Relaxed surfaces of MgZr3N4 (Pm-3m)

Miller indices refer to the conventional cell with roughly a = 4.5 Å. A slab's termination, or an adsorbate's site, needn't be the most stable one. Unless it was free, the lattice is the bulk crystal's, which may come from another functional.

A (311) slab (8 Mg, 32 N and 24 Zr atoms), relaxed in r2SCAN with the first 20 atoms held:
64
Lattice="6.4177 0 0 3.2089 10.6426 0 0 0 25.9461" pbc="T T F"
N 3.209 2.903 11.605
N 6.418 2.903 11.605
N 4.813 8.224 11.605
N 8.022 8.224 11.605
Zr 1.604 1.451 12.289
Zr 4.813 1.451 12.289
Mg 3.209 6.773 12.289
Zr 6.418 6.773 12.289
N 0 0 12.973
N 3.209 0 12.973
N 1.604 5.321 12.973
N 4.813 5.321 12.973
Zr 3.209 3.87 13.657
Mg 6.418 3.87 13.657
Zr 4.813 9.191 13.657
Zr 8.022 9.191 13.657
N 1.604 2.419 14.341
N 4.813 2.419 14.341
N 3.209 7.74 14.341
N 6.418 7.74 14.341
N 6.413 0.65 7.623
N 7.997 5.985 7.682
Zr 6.587 4.671 8.223
Mg 3.147 4.776 8.302
Zr 4.744 10.211 8.318
Zr 8.094 10.202 8.304
N 4.735 3.45 8.894
N 3.221 8.716 8.929
N 6.395 8.687 8.879
N 1.58 3.363 8.971
Zr 8.016 7.206 9.315
Mg 6.401 1.92 9.4
Zr 3.225 2.064 9.547
Zr 4.824 7.346 9.652
N 6.414 5.778 10.132
N 1.595 0.469 10.23
N 4.803 0.49 10.209
N 3.221 5.842 10.265
Mg 6.437 9.687 10.903
Zr 1.583 4.37 10.982
Zr 4.813 4.373 10.951
Zr 3.168 9.68 11.011
Zr 6.38 0.976 14.946
Mg 3.221 0.976 14.979
Zr 4.808 6.274 14.967
Zr 8.005 6.28 14.993
N 6.425 4.805 15.667
N 4.806 10.167 15.748
N 3.208 4.87 15.78
N 8.016 10.16 15.774
Zr 1.578 3.323 16.319
Mg 3.194 8.641 16.373
Zr 4.837 3.432 16.599
Zr 6.426 8.608 16.573
N 3.192 1.916 17.014
N 6.43 1.939 17.046
N 7.976 7.194 17.016
N 4.767 7.259 16.977
Zr 1.671 0.478 17.603
Zr 4.737 0.477 17.613
Mg 6.398 5.813 17.684
Zr 3.352 5.911 17.727
N 4.785 4.625 18.241
N 6.407 9.902 18.234
